Relaxed structures from a DFT study of the intrinsic stacking fault on (111) in a random zinc-blende Zn0.667Be0.333Se alloy

They can include metastable forms and reference structures, such as a clean host or a free molecule. Learned potentials proposed many of the starting structures, and made any amorphous part.

The alloy (Be24Se72Zn48), relaxed in r2SCAN:
144
Lattice="11.6611 -6.7325 0 0 13.465 0 1.9435 1.1221 19.0704" pbc="T T T"
Zn 5.792 1.092 0.328
Zn 3.876 4.491 0.342
Zn 7.853 4.513 0.323
Zn 5.915 7.868 0.346
Be 7.762 -2.318 0.437
Zn 9.714 1.146 0.371
Be 11.688 4.553 0.382
Zn 1.957 7.857 0.384
Be 9.729 7.888 0.42
Zn 3.838 11.258 0.394
Zn 11.636 -2.326 0.466
Be 1.85 1.08 0.476
Se 7.738 -2.38 2.712
Se 11.778 4.534 2.658
Se 9.711 8.015 2.707
Se 1.8 1.038 2.759
Se 5.771 1.115 2.75
Se 9.723 1.097 2.791
Se 3.807 4.548 2.787
Se 7.771 4.508 2.764
Se 2.002 7.658 2.827
Se 5.966 7.923 2.777
Se 3.735 11.271 2.816
Se 11.814 -2.352 2.9
Be 11.652 -4.529 3.516
Zn 9.737 -1.226 3.545
Zn 11.732 2.241 3.535
Zn 9.776 5.69 3.496
Be 7.788 8.976 3.52
Be 1.916 12.352 3.53
Zn 5.791 -1.154 3.619
Zn 3.788 2.239 3.588
Zn 7.736 2.228 3.613
Be 1.988 5.531 3.61
Zn 3.92 8.969 3.605
Zn 5.801 5.66 3.655
Se 11.658 -4.574 5.773
Se 7.63 8.906 5.824
Se 2.079 12.284 5.834
Se 2.092 5.521 5.897
Se 9.706 5.594 5.932
Se 9.686 -1.192 5.975
Se 7.595 2.157 6.045
Se 11.7 2.203 5.965
Se 3.989 2.34 6.033
Se 4.03 9.085 6.037
Se 5.69 -1.027 6.075
Se 5.668 5.742 6.103
Zn 11.72 -2.321 6.704
Zn 1.987 1.109 6.744
Zn 7.684 4.501 6.735
Zn 11.727 4.503 6.74
Be 3.897 11.232 6.73
Zn 7.672 -2.298 6.778
Be 5.734 1.135 6.803
Zn 9.682 1.103 6.76
Be 3.899 4.477 6.783
Zn 2.061 7.828 6.768
Be 5.808 7.932 6.777
Zn 9.653 7.89 6.758
Se 3.838 11.109 9.008
Se 5.661 1.144 9.074
Se 3.888 4.343 9.065
Se 7.77 4.528 9.15
Se 5.843 8.028 9.086
Se 11.698 -2.39 9.152
Se 7.744 -2.345 9.222
Se 9.747 1.096 9.181
Se 1.905 1.23 9.202
Se 11.664 4.523 9.169
Se 2.13 7.887 9.209
Se 9.677 8.05 9.215
Be 11.649 -4.486 9.922
Zn 5.741 -1.153 9.947
Be 3.841 2.218 9.893
Zn 7.712 2.226 9.912
Zn 5.777 5.695 9.866
Zn 9.71 5.724 9.948
Be 3.939 9.037 9.904
Be 7.717 9.019 9.949
Zn 9.753 -1.194 9.98
Zn 11.741 2.238 10.01
Zn 1.983 5.57 9.964
Zn 1.986 12.375 9.975
Se 11.646 -4.523 12.16
Se 3.894 2.075 12.179
Se 3.879 9.15 12.231
Se 7.6 9.074 12.216
Se 7.813 2.233 12.331
Se 5.786 5.644 12.293
Se 5.709 -1.192 12.403
Se 9.857 -1.051 12.407
Se 9.703 5.627 12.366
Se 1.864 5.676 12.395
Se 2.054 12.27 12.413
Se 11.826 2.195 12.45
Zn 9.683 -3.394 13.067
Be 3.879 -0.048 13.077
Zn 7.75 -0.047 13.119
Be 11.706 0.02 13.14
Zn 1.96 3.322 13.05
Zn 5.801 3.346 13.081
Zn 3.868 6.863 13.114
Be 1.986 10.118 13.109
Be 5.755 10.106 13.06
Zn 9.799 3.35 13.212
Zn 11.708 6.715 13.158
Zn 7.738 6.809 13.187
Se 3.873 0.037 15.326
Se 11.676 -0.019 15.376
Se 5.817 9.951 15.354
Se 1.804 10.195 15.374
Se 9.727 -3.58 15.504
Se 7.767 -0.021 15.536
Se 1.986 3.353 15.487
Se 6.023 3.487 15.513
Se 11.552 6.683 15.604
Se 4.044 6.829 15.551
Se 9.747 3.518 15.662
Se 7.81 6.765 15.65
Zn 1.964 7.908 16.231
Zn 3.87 11.21 16.194
Zn 7.769 -2.337 16.267
Zn 11.636 -2.282 16.31
Zn 9.748 1.146 16.317
Zn 5.796 1.187 16.28
Zn 3.965 4.506 16.317
Be 11.662 4.546 16.298
Be 7.842 4.579 16.301
Be 9.733 7.804 16.335
Be 5.901 7.865 16.255
Zn 1.916 1.091 16.372
Se 7.815 4.5 18.535
Se 5.873 7.899 18.504
Se 11.836 4.558 18.575
Se 9.891 7.934 18.59
Se 7.839 -2.152 18.706
Se 9.722 0.943 18.748
Se 5.625 1.21 18.711
Se 3.86 4.307 18.748
Se 1.944 7.793 18.657
Se 3.766 11.294 18.65
Se 13.576 -5.587 18.832
Se 11.54 -2.316 18.767

The alloy (Be24Se72Zn48), relaxed in r2SCAN:
144
Lattice="11.6611 -6.7325 0 0 13.465 0 -1.9435 1.1221 19.0677" pbc="T T T"
Zn 7.867 4.52 0.297
Zn 1.941 7.861 0.347
Be 9.739 -5.579 0.424
Be 7.777 -2.307 0.429
Zn 3.819 -2.202 0.44
Zn 5.789 1.109 0.352
Zn 9.728 1.143 0.379
Zn 3.858 4.5 0.388
Zn 5.909 7.887 0.362
Be 0.021 11.286 0.366
Be 1.832 1.082 0.466
Zn -0.03 4.405 0.45
Se 0.104 11.267 2.639
Se 9.741 -5.452 2.724
Se 7.776 -2.369 2.692
Se 1.761 1.045 2.741
Se 7.809 4.524 2.729
Se 5.774 1.141 2.779
Se 9.761 1.093 2.802
Se 3.76 4.567 2.845
Se 1.962 7.666 2.781
Se 5.956 7.957 2.795
Se 0.141 4.388 2.884
Se 3.689 11.286 2.872
Be 7.829 -4.479 3.492
Zn 5.806 -1.171 3.544
Zn 9.798 5.688 3.535
Zn 9.757 -1.219 3.593
Be 0.008 2.243 3.559
Zn 3.739 2.224 3.575
Zn 7.78 2.251 3.572
Be 1.905 5.589 3.637
Zn 5.827 5.657 3.572
Zn 0.087 9.001 3.575
Zn 3.861 8.952 3.601
Be 1.838 12.387 3.555
Se 7.799 8.91 5.762
Se 1.786 -1.028 5.886
Se 0.107 2.323 5.86
Se 1.783 5.724 5.942
Se 5.818 -1.205 5.974
Se 9.857 -1.211 6.038
Se 3.702 2.142 6.015
Se 7.806 2.187 5.992
Se 9.881 5.543 5.986
Se 5.823 5.581 5.993
Se 3.736 8.885 6.03
Se 0.153 9.089 6.018
Zn 9.795 -5.587 6.739
Be 1.828 1.113 6.703
Be 0.046 4.45 6.717
Zn 3.761 4.494 6.709
Be 0.055 11.227 6.737
Zn 7.822 -2.339 6.764
Zn 5.78 1.087 6.763
Zn 9.848 1.123 6.796
Zn 7.837 4.475 6.784
Be 1.894 7.889 6.796
Zn 5.819 7.88 6.801
Zn 3.753 11.219 6.756
Se 1.762 1.123 9.002
Se 0.025 4.317 9.018
Se -0.016 11.098 9.012
Se 3.873 4.519 9.127
Se 1.937 7.995 9.099
Se 9.688 -5.494 9.197
Se 7.805 -2.397 9.196
Se 5.851 1.092 9.183
Se 9.907 1.16 9.232
Se 7.781 4.514 9.206
Se 3.85 11.13 9.209
Se 5.807 8.043 9.25
Zn 9.784 -1.177 9.942
Be -0.033 2.207 9.868
Zn 3.799 2.213 9.882
Zn 1.886 5.666 9.874
Be 0.058 9.029 9.921
Be 3.824 9.016 9.935
Zn 5.851 -1.193 9.991
Zn 7.845 2.226 10.026
Zn 9.783 5.642 9.959
Zn 5.811 5.708 9.955
Be 7.771 8.972 9.952
Zn 1.863 12.322 9.954
Se 0.019 2.072 12.162
Se 7.767 8.936 12.182
Se -0.004 9.149 12.24
Se 3.711 9.074 12.208
Se 3.92 2.227 12.31
Se 1.898 5.635 12.298
Se 5.966 -1.054 12.415
Se 9.647 -1.061 12.381
Se 9.833 5.537 12.405
Se 5.808 5.619 12.372
Se 1.826 12.276 12.406
Se 7.935 2.189 12.461
Zn 9.749 -3.412 13.043
Zn 3.864 -0.042 13.127
Be 7.822 0.013 13.136
Zn 1.918 3.337 13.086
Be 9.762 3.387 13.106
Zn -0.017 6.859 13.114
Be 1.872 10.107 13.063
Zn 5.794 10.066 13.068
Be -0.004 13.42 13.072
Zn 5.901 3.342 13.212
Zn 7.821 6.702 13.156
Zn 3.848 6.811 13.188
Se -0.009 0.043 15.321
Se 7.788 -0.024 15.371
Se 9.583 3.466 15.367
Se 1.935 9.952 15.358
Se 9.77 -3.378 15.48
Se 3.882 -0.016 15.544
Se 2.139 3.482 15.518
Se 0.163 6.83 15.549
Se 5.835 9.889 15.506
Se 7.662 6.682 15.602
Se 5.855 3.518 15.664
Se 3.923 6.767 15.653
Zn 9.737 1.175 16.21
Zn -0.013 11.216 16.185
Zn 7.754 -2.288 16.299
Zn 5.865 1.149 16.323
Zn 1.911 1.185 16.298
Zn 0.084 4.509 16.316
Be 7.776 4.543 16.289
Be 3.95 4.581 16.312
Be 5.845 7.811 16.337
Be 2.018 7.865 16.261
Zn 3.88 11.135 16.282
Zn 9.689 7.823 16.357
Se 1.987 7.899 18.513
Se 9.711 1.054 18.631
Se 3.916 4.515 18.551
Se 7.952 4.551 18.56
Se 5.999 7.949 18.594
Se -0.122 11.303 18.641
Se 3.942 -2.132 18.725
Se 1.736 1.213 18.731
Se -0.027 4.31 18.746
Se 9.683 -5.589 18.814
Se 7.655 -2.321 18.755
Se 5.834 0.959 18.756

The alloy (Be24Se72Zn48), relaxed in r2SCAN:
144
Lattice="11.6611 -6.7325 0 0 13.465 0 0 -2.2442 19.0671" pbc="T T T"
Zn 3.867 4.491 0.335
Zn 7.858 4.518 0.281
Be 9.742 -5.575 0.425
Be 7.77 -2.311 0.434
Zn 3.83 -2.211 0.4
Zn 5.787 1.102 0.38
Zn 9.728 1.148 0.371
Zn 1.953 7.862 0.358
Zn 5.908 7.877 0.384
Be 0.03 11.283 0.382
Zn 11.641 -2.331 0.483
Be 1.847 1.08 0.467
Se 9.743 -5.45 2.717
Se 7.758 -2.373 2.697
Se 1.797 1.045 2.743
Se 7.783 4.519 2.71
Se 0.125 11.264 2.666
Se 3.708 -2.194 2.822
Se 5.761 1.134 2.815
Se 9.756 1.108 2.791
Se 3.785 4.555 2.777
Se 1.995 7.672 2.792
Se 5.952 7.943 2.824
Se 0.166 4.381 2.924
Be 7.826 -4.484 3.502
Zn 9.752 -1.213 3.544
Be 1.903 -1.081 3.54
Zn 9.778 5.679 3.478
Zn 5.785 -1.183 3.578
Be 0.029 2.205 3.559
Zn 3.744 2.262 3.625
Zn 7.774 2.259 3.578
Be 1.988 5.579 3.61
Zn 5.807 5.633 3.593
Zn 0.095 8.981 3.581
Zn 3.874 8.977 3.648
Se 7.771 -4.55 5.776
Se 2.041 -1.021 5.856
Se 0.132 2.147 5.852
Se 9.727 5.535 5.911
Se 2.084 5.712 5.899
Se 5.659 -1.225 6.021
Se 9.739 -1.179 5.973
Se 7.753 2.221 5.998
Se 5.671 5.526 6.023
Se 0.167 8.921 6.025
Se 3.704 2.364 6.082
Se 3.754 9.069 6.091
Zn 9.757 -5.644 6.704
Zn 7.732 -2.31 6.734
Be 3.772 -2.219 6.744
Be 1.941 1.09 6.717
Zn 5.714 1.117 6.735
Zn 0.133 4.461 6.718
Zn 9.771 1.109 6.779
Zn 7.722 4.503 6.843
Be 3.809 4.551 6.796
Be 1.983 7.829 6.756
Zn 5.78 7.854 6.763
Zn 0.099 11.252 6.785
Se 3.697 -2.216 9.033
Se 1.93 0.96 9.019
Se 1.915 7.712 9.023
Se 3.87 4.649 9.097
Se 9.739 -5.74 9.15
Se 7.791 -2.288 9.157
Se 9.714 1.142 9.204
Se 5.81 1.152 9.151
Se 0.188 4.518 9.172
Se 11.633 4.602 9.232
Se 5.817 7.768 9.213
Se 7.735 4.672 9.28
Zn 5.753 -1.155 9.892
Be 1.897 -1.145 9.893
Zn 0.04 2.205 9.94
Zn 3.807 2.308 9.856
Be 9.708 5.624 9.937
Be 1.988 5.651 9.919
Be 5.764 5.657 9.946
Zn 3.807 8.955 9.931
Zn 7.807 -4.554 10.008
Zn 9.792 -1.156 9.998
Zn 7.751 2.335 9.973
Zn 0.054 8.996 9.967
Se 1.959 -1.287 12.177
Se 9.707 5.583 12.172
Se 5.648 5.712 12.213
Se 1.929 5.777 12.236
Se 5.869 -1.142 12.316
Se 3.837 2.271 12.286
Se 7.911 -4.417 12.424
Se 11.584 -4.423 12.378
Se 9.88 -1.182 12.442
Se 7.754 2.253 12.385
Se 0.112 8.902 12.411
Se 3.765 8.909 12.393
Zn 0.025 -0.04 13.047
Zn 5.801 -3.413 13.127
Be 9.766 -3.349 13.142
Zn 3.865 -0.023 13.08
Zn 1.923 3.49 13.114
Be 0.039 6.749 13.104
Be 3.807 6.742 13.057
Zn 7.734 6.701 13.07
Be 1.938 10.054 13.072
Zn 7.854 -0.03 13.211
Zn 9.765 3.348 13.155
Zn 5.785 3.443 13.184
Se 1.935 10.142 15.321
Se 9.731 -3.384 15.379
Se 11.521 0.095 15.366
Se 3.874 6.589 15.351
Se 5.825 -3.386 15.543
Se 0.046 -0.011 15.482
Se 4.081 0.12 15.511
Se 2.104 3.465 15.549
Se 7.782 6.524 15.507
Se 9.607 3.32 15.603
Se 7.804 0.15 15.661
Se 5.867 3.4 15.65
Zn 0.021 4.54 16.225
Zn 1.925 7.848 16.18
Zn 9.697 -5.647 16.309
Zn 3.857 -2.177 16.29
Zn 7.804 -2.217 16.33
Zn 2.023 1.142 16.31
Be 5.897 1.209 16.301
Be 9.722 1.18 16.289
Be 7.787 4.447 16.337
Be 3.963 4.502 16.253
Zn 5.823 7.763 16.275
Zn 11.635 4.457 16.364
Se 5.867 1.13 18.535
Se 3.935 4.536 18.503
Se 9.899 1.19 18.562
Se 0.001 4.416 18.649
Se 7.943 4.585 18.594
Se 1.82 7.931 18.634
Se 5.894 -5.515 18.716
Se 3.688 -2.155 18.722
Se 1.913 0.938 18.738
Se 9.604 -5.681 18.766
Se 7.774 -2.409 18.765
Se 11.634 4.507 18.824

The alloy (Be24Se72Zn48), relaxed in r2SCAN:
144
Lattice="11.6611 -6.7325 0 0 13.465 0 -1.9435 1.1221 19.0721" pbc="T T T"
Zn 7.86 4.53 0.289
Be 9.742 -5.566 0.418
Be 7.774 -2.299 0.419
Zn 5.792 1.105 0.354
Zn 9.731 1.15 0.362
Zn 3.873 4.484 0.366
Zn 1.953 7.844 0.372
Zn 5.915 7.885 0.37
Zn 3.833 11.247 0.412
Be 0.029 11.287 0.372
Be 1.845 1.068 0.484
Zn -0.019 4.408 0.464
Se 0.114 11.275 2.649
Se 9.74 -5.428 2.711
Se 7.763 -2.345 2.682
Se 7.781 4.548 2.721
Se 1.783 1.019 2.766
Se 5.778 1.142 2.782
Se 9.758 1.116 2.783
Se 3.794 4.531 2.816
Se 1.985 7.637 2.811
Se 5.966 7.963 2.806
Se 3.722 11.255 2.837
Se 0.155 4.395 2.901
Be 7.829 -4.443 3.489
Be 0.018 2.239 3.537
Zn 9.781 5.706 3.483
Zn 0.098 8.997 3.537
Zn 5.795 -1.161 3.566
Zn 9.753 -1.201 3.552
Zn 3.751 2.212 3.608
Zn 7.779 2.274 3.551
Be 1.976 5.533 3.64
Zn 5.803 5.67 3.601
Zn 3.876 8.947 3.622
Be 1.902 12.335 3.558
Se 7.769 -4.414 5.752
Se 0.113 2.299 5.805
Se 2.059 5.504 5.939
Se 9.734 5.664 5.917
Se 2.037 12.225 5.881
Se 5.672 -1.08 6.001
Se 9.733 -1.094 5.977
Se 7.76 2.314 5.965
Se 5.67 5.706 6.031
Se 0.16 9.068 5.967
Se 3.716 2.13 6.057
Se 3.75 8.881 6.055
Be 3.798 -0.059 6.713
Zn 0.101 0.024 6.698
Zn 7.714 0.021 6.736
Be 1.907 3.332 6.704
Zn 7.741 6.812 6.715
Zn 9.759 -3.401 6.755
Zn 5.719 3.371 6.759
Zn 9.786 3.393 6.776
Be 3.811 6.736 6.758
Zn 0.097 6.759 6.756
Be 1.975 10.08 6.761
Zn 5.773 10.06 6.78
Se 3.855 -0.066 8.983
Se 1.746 3.329 8.999
Se 3.837 6.859 9.029
Se 7.758 -0.02 9.147
Se 0.027 0.126 9.138
Se 1.945 9.989 9.07
Se 9.699 -3.507 9.218
Se 9.873 3.347 9.209
Se 5.837 3.389 9.18
Se -0.035 6.903 9.202
Se 7.8 6.859 9.162
Se 5.819 9.921 9.234
Zn 3.793 2.228 9.842
Zn 5.803 -1.196 9.942
Be -0.035 2.212 9.909
Zn 1.913 5.623 9.875
Zn 5.792 5.704 9.911
Be 7.771 8.942 9.941
Be 3.823 8.963 9.882
Zn 9.724 -1.159 9.97
Zn 7.835 2.244 10.019
Zn 9.756 5.655 9.99
Be 0.051 9.029 9.959
Zn 1.917 12.279 9.951
Se 0.015 2.064 12.201
Se 7.762 8.946 12.183
Se 3.707 9.064 12.178
Se 3.921 2.22 12.282
Se 1.927 5.604 12.304
Se 5.812 5.632 12.339
Se -0.009 9.133 12.275
Se 9.636 -1.057 12.408
Se 5.949 -1.046 12.379
Se 9.817 5.537 12.433
Se 1.834 12.249 12.407
Se 7.932 2.197 12.457
Zn 9.743 -3.41 13.066
Zn 3.857 -0.044 13.122
Be 7.806 0.018 13.133
Zn 1.929 3.315 13.106
Be 9.755 3.383 13.125
Zn 0.001 6.831 13.117
Be 1.877 10.087 13.071
Zn 5.78 10.075 13.052
Be -0.002 13.406 13.08
Zn 5.892 3.353 13.192
Zn 7.81 6.718 13.166
Zn 3.859 6.811 13.187
Se -0.006 0.028 15.332
Se 7.777 -0.021 15.369
Se 9.579 3.458 15.381
Se 1.939 9.942 15.364
Se 9.766 -3.381 15.498
Se 3.882 -0.017 15.538
Se 2.142 3.473 15.53
Se 5.836 9.891 15.492
Se 5.856 3.523 15.647
Se 7.66 6.684 15.607
Se 0.168 6.817 15.556
Se 3.927 6.766 15.651
Zn 9.738 1.162 16.213
Zn -0.012 11.201 16.197
Zn 7.749 -2.282 16.302
Zn 1.911 1.176 16.305
Zn 5.86 1.157 16.317
Zn 0.085 4.498 16.331
Be 7.774 4.545 16.292
Be 3.956 4.577 16.305
Be 5.845 7.816 16.335
Be 2.022 7.859 16.267
Zn 3.885 11.133 16.272
Zn 9.694 7.816 16.366
Se 3.928 4.505 18.54
Se 1.996 7.892 18.52
Se 9.719 1.052 18.638
Se 7.952 4.56 18.564
Se 6.004 7.958 18.591
Se 3.955 -2.141 18.711
Se 5.836 0.964 18.749
Se 1.743 1.204 18.737
Se -0.119 11.286 18.653
Se 9.69 -5.589 18.824
Se 7.66 -2.309 18.758
Se -0.023 4.298 18.762

The alloy (Be24Se72Zn48), relaxed in r2SCAN:
144
Lattice="11.6611 -6.7325 0 0 13.465 0 0 -2.2442 19.0699" pbc="T T T"
Zn 7.861 4.528 0.29
Be 9.744 -5.564 0.421
Be 7.769 -2.301 0.427
Zn 3.834 -2.22 0.425
Zn 5.791 1.106 0.353
Zn 9.728 1.157 0.361
Zn 3.874 4.483 0.353
Zn 1.951 7.851 0.374
Zn 5.911 7.886 0.365
Be 0.03 11.288 0.376
Zn 11.64 -2.327 0.47
Be 1.847 1.071 0.482
Se 9.746 -5.425 2.715
Se 7.755 -2.352 2.693
Se 7.786 4.543 2.722
Se 0.115 11.272 2.653
Se 1.79 1.022 2.763
Se 5.779 1.143 2.782
Se 9.753 1.131 2.781
Se 3.798 4.525 2.8
Se 1.978 7.641 2.812
Se 5.959 7.962 2.8
Se 3.725 -2.222 2.852
Se 0.154 4.387 2.908
Be 7.826 -4.462 3.493
Zn 9.748 -1.188 3.524
Be 1.903 -1.123 3.547
Zn 9.784 5.712 3.477
Zn 5.791 -1.152 3.58
Be 0.033 2.228 3.558
Zn 3.757 2.213 3.617
Zn 7.771 2.275 3.569
Be 1.982 5.531 3.61
Zn 5.805 5.668 3.581
Zn 3.87 8.93 3.65
Zn 0.092 8.998 3.566
Se 7.762 -4.454 5.754
Se 0.145 2.283 5.841
Se 2.029 -1.219 5.853
Se 9.728 -1.057 5.943
Se 2.077 5.501 5.89
Se 9.732 5.688 5.908
Se 5.66 -1.051 6.019
Se 7.743 2.323 5.986
Se 5.671 5.71 6.008
Se 0.149 9.068 6.003
Se 3.725 2.141 6.07
Se 3.737 8.852 6.089
Zn 9.761 -3.376 6.64
Zn 5.768 -3.397 6.721
Be 3.764 -0.046 6.733
Be 1.942 3.38 6.709
Zn 0.126 6.726 6.73
Be 1.979 10.127 6.733
Zn 0.096 -0.003 6.765
Zn 7.717 0.028 6.767
Zn 5.712 3.402 6.784
Zn 9.767 3.426 6.769
Be 3.812 6.677 6.781
Zn 7.73 6.772 6.778
Se 3.693 -0.056 9.023
Se 1.885 3.524 9.007
Se 1.966 10.231 9.008
Se 9.705 -3.404 9.07
Se 3.864 6.595 9.08
Se 11.651 -6.859 9.224
Se 5.833 -3.435 9.155
Se 7.791 0.025 9.186
Se 5.788 3.504 9.214
Se 9.751 3.486 9.203
Se 7.753 6.57 9.233
Se 0.16 6.702 9.175
Be 1.905 -1.172 9.887
Zn 5.752 -1.115 9.889
Zn 0.02 2.23 9.929
Zn 3.794 2.261 9.857
Be 1.978 5.625 9.911
Be 5.761 5.619 9.935
Be 9.713 5.586 9.935
Zn 3.819 8.906 9.928
Zn 7.803 -4.577 9.991
Zn 9.788 -1.149 9.984
Zn 7.765 2.32 9.971
Zn 0.073 9.016 9.962
Se 1.956 -1.321 12.181
Se 9.704 5.583 12.18
Se 1.932 5.748 12.242
Se 5.652 5.722 12.212
Se 5.867 -1.129 12.319
Se 3.841 2.24 12.292
Se 7.912 -4.409 12.413
Se 11.585 -4.417 12.373
Se 9.879 -1.177 12.432
Se 7.761 2.259 12.387
Se 0.108 8.896 12.41
Se 3.762 8.882 12.395
Zn 0.031 -0.04 13.042
Zn 5.793 -3.413 13.108
Be 9.767 -3.345 13.136
Zn 3.853 -0.048 13.104
Zn 1.933 3.467 13.127
Be 0.042 6.738 13.101
Be 3.805 6.723 13.068
Zn 7.736 6.713 13.076
Be 1.938 10.033 13.079
Zn 7.853 -0.024 13.214
Zn 5.784 3.444 13.178
Zn 9.771 3.353 13.165
Se 1.936 10.128 15.33
Se 9.733 -3.385 15.371
Se 11.523 0.092 15.365
Se 3.873 6.577 15.361
Se 5.824 -3.387 15.53
Se 0.049 -0.012 15.48
Se 4.08 0.107 15.529
Se 7.782 6.525 15.508
Se 9.61 3.32 15.607
Se 5.866 3.399 15.647
Se 2.107 3.453 15.56
Se 7.806 0.15 15.661
Zn 0.023 4.538 16.221
Zn 1.925 7.837 16.195
Zn 9.698 -5.647 16.303
Zn 3.856 -2.193 16.303
Zn 7.804 -2.22 16.318
Zn 2.024 1.132 16.327
Be 5.899 1.21 16.3
Be 9.723 1.18 16.289
Be 7.789 4.446 16.336
Be 3.963 4.493 16.265
Zn 5.821 7.766 16.27
Zn 11.639 4.457 16.365
Se 5.873 1.138 18.534
Se 3.935 4.529 18.517
Se 9.899 1.198 18.56
Se 0 4.42 18.645
Se 7.947 4.59 18.593
Se 5.895 -5.505 18.709
Se 3.687 -2.165 18.737
Se 1.824 7.925 18.651
Se 9.602 -5.673 18.76
Se 7.779 -2.405 18.752
Se 1.917 0.933 18.755
Se 11.635 4.513 18.825

The alloy (Be24Se72Zn48), relaxed in r2SCAN:
144
Lattice="11.6611 -6.7325 0 0 13.465 0 1.9435 1.1221 19.0686" pbc="T T T"
Zn 5.791 1.099 0.346
Zn 7.857 4.526 0.301
Be 9.744 -5.564 0.422
Be 7.769 -2.3 0.416
Zn 9.725 1.156 0.376
Zn 3.872 4.486 0.357
Be 11.69 4.557 0.381
Zn 1.947 7.845 0.378
Zn 5.915 7.879 0.369
Zn 3.832 11.248 0.41
Zn 11.64 -2.323 0.472
Be 1.841 1.07 0.48
Se 7.756 -2.346 2.676
Se 7.786 4.542 2.735
Se 11.78 4.546 2.659
Se 9.747 8.044 2.715
Se 1.782 1.022 2.76
Se 5.784 1.139 2.773
Se 9.757 1.125 2.799
Se 3.803 4.536 2.805
Se 1.982 7.635 2.817
Se 5.974 7.953 2.804
Se 3.725 11.255 2.836
Se 11.818 -2.334 2.909
Zn 9.742 -1.2 3.541
Zn 9.783 5.715 3.485
Be 7.832 9.022 3.482
Be 11.688 -4.488 3.552
Zn 5.794 -1.157 3.573
Zn 3.755 2.215 3.576
Zn 7.77 2.27 3.577
Zn 11.763 2.271 3.56
Be 1.988 5.525 3.639
Zn 5.808 5.664 3.617
Zn 3.883 8.941 3.606
Be 1.909 12.343 3.559
Se 7.77 9.054 5.741
Se 11.79 -4.425 5.83
Se 2.084 5.485 5.935
Se 9.733 5.682 5.918
Se 2.054 12.244 5.88
Se 5.668 -1.068 6.011
Se 9.712 -1.098 5.961
Se 3.721 2.134 6.016
Se 7.736 2.305 5.996
Se 11.833 2.343 5.994
Se 3.765 8.871 6.036
Se 5.673 5.698 6.051
Be 3.808 -0.017 6.716
Zn 11.767 -0.006 6.681
Be 1.948 3.317 6.734
Zn 7.735 6.826 6.719
Zn 11.771 6.757 6.706
Be 2.021 10.101 6.74
Zn 9.756 -3.401 6.751
Zn 7.71 0.008 6.783
Zn 5.689 3.363 6.793
Zn 9.773 3.404 6.751
Be 3.813 6.737 6.773
Zn 5.775 10.065 6.757
Se 3.884 0.105 8.999
Se 2.102 10.085 9.028
Se 11.652 -0.016 9.104
Se 1.903 3.235 9.06
Se 11.698 6.845 9.148
Se 3.822 6.88 9.053
Se 9.697 -3.548 9.21
Se 7.751 -0.06 9.204
Se 5.637 3.321 9.224
Se 9.736 3.399 9.175
Se 7.739 6.887 9.166
Se 5.836 9.958 9.207
Be 11.663 -4.517 9.879
Be 3.799 2.183 9.875
Zn 1.948 5.555 9.912
Zn 5.756 5.672 9.905
Zn 9.709 5.7 9.942
Be 3.898 8.999 9.9
Zn 1.993 12.356 9.94
Zn 5.739 -1.179 9.97
Zn 9.742 -1.219 9.97
Zn 7.726 2.251 9.951
Zn 11.758 2.257 9.963
Be 7.731 8.97 9.972
Se 11.655 -4.519 12.137
Se 3.869 2.037 12.175
Se 3.855 9.121 12.236
Se 7.609 9.081 12.237
Se 5.797 5.628 12.33
Se 5.697 -1.21 12.426
Se 9.855 -1.05 12.4
Se 7.822 2.238 12.369
Se 11.829 2.195 12.415
Se 9.705 5.63 12.364
Se 1.868 5.664 12.359
Se 2.041 12.252 12.389
Zn 1.96 3.319 13.049
Zn 9.701 -3.392 13.072
Be 3.861 -0.069 13.081
Zn 7.745 -0.055 13.124
Be 11.712 0.016 13.114
Zn 5.78 3.319 13.091
Zn 11.712 6.723 13.147
Zn 3.862 6.839 13.124
Be 1.976 10.106 13.103
Be 5.742 10.087 13.068
Zn 9.814 3.356 13.219
Zn 7.747 6.812 13.204
Se 3.868 0.028 15.33
Se 11.676 -0.016 15.354
Se 5.811 9.94 15.361
Se 1.8 10.194 15.367
Se 9.732 -3.575 15.506
Se 7.768 -0.025 15.542
Se 1.989 3.355 15.483
Se 6.018 3.475 15.524
Se 11.551 6.687 15.595
Se 4.043 6.822 15.56
Se 9.752 3.522 15.665
Se 7.813 6.765 15.663
Zn 1.96 7.907 16.22
Zn 3.865 11.202 16.198
Zn 7.765 -2.342 16.268
Zn 11.642 -2.274 16.301
Zn 9.752 1.149 16.311
Zn 5.794 1.175 16.294
Zn 3.966 4.501 16.327
Be 7.84 4.575 16.304
Be 11.666 4.55 16.294
Be 9.737 7.812 16.339
Be 5.901 7.859 16.266
Zn 1.914 1.091 16.365
Se 7.813 4.502 18.538
Se 5.877 7.895 18.518
Se 11.84 4.565 18.568
Se 1.937 7.789 18.644
Se 9.894 7.953 18.594
Se 7.837 -2.147 18.707
Se 9.726 0.962 18.744
Se 5.626 1.203 18.728
Se 3.763 11.287 18.654
Se 13.574 -5.587 18.822
Se 11.547 -2.306 18.757
Se 3.858 4.3 18.757
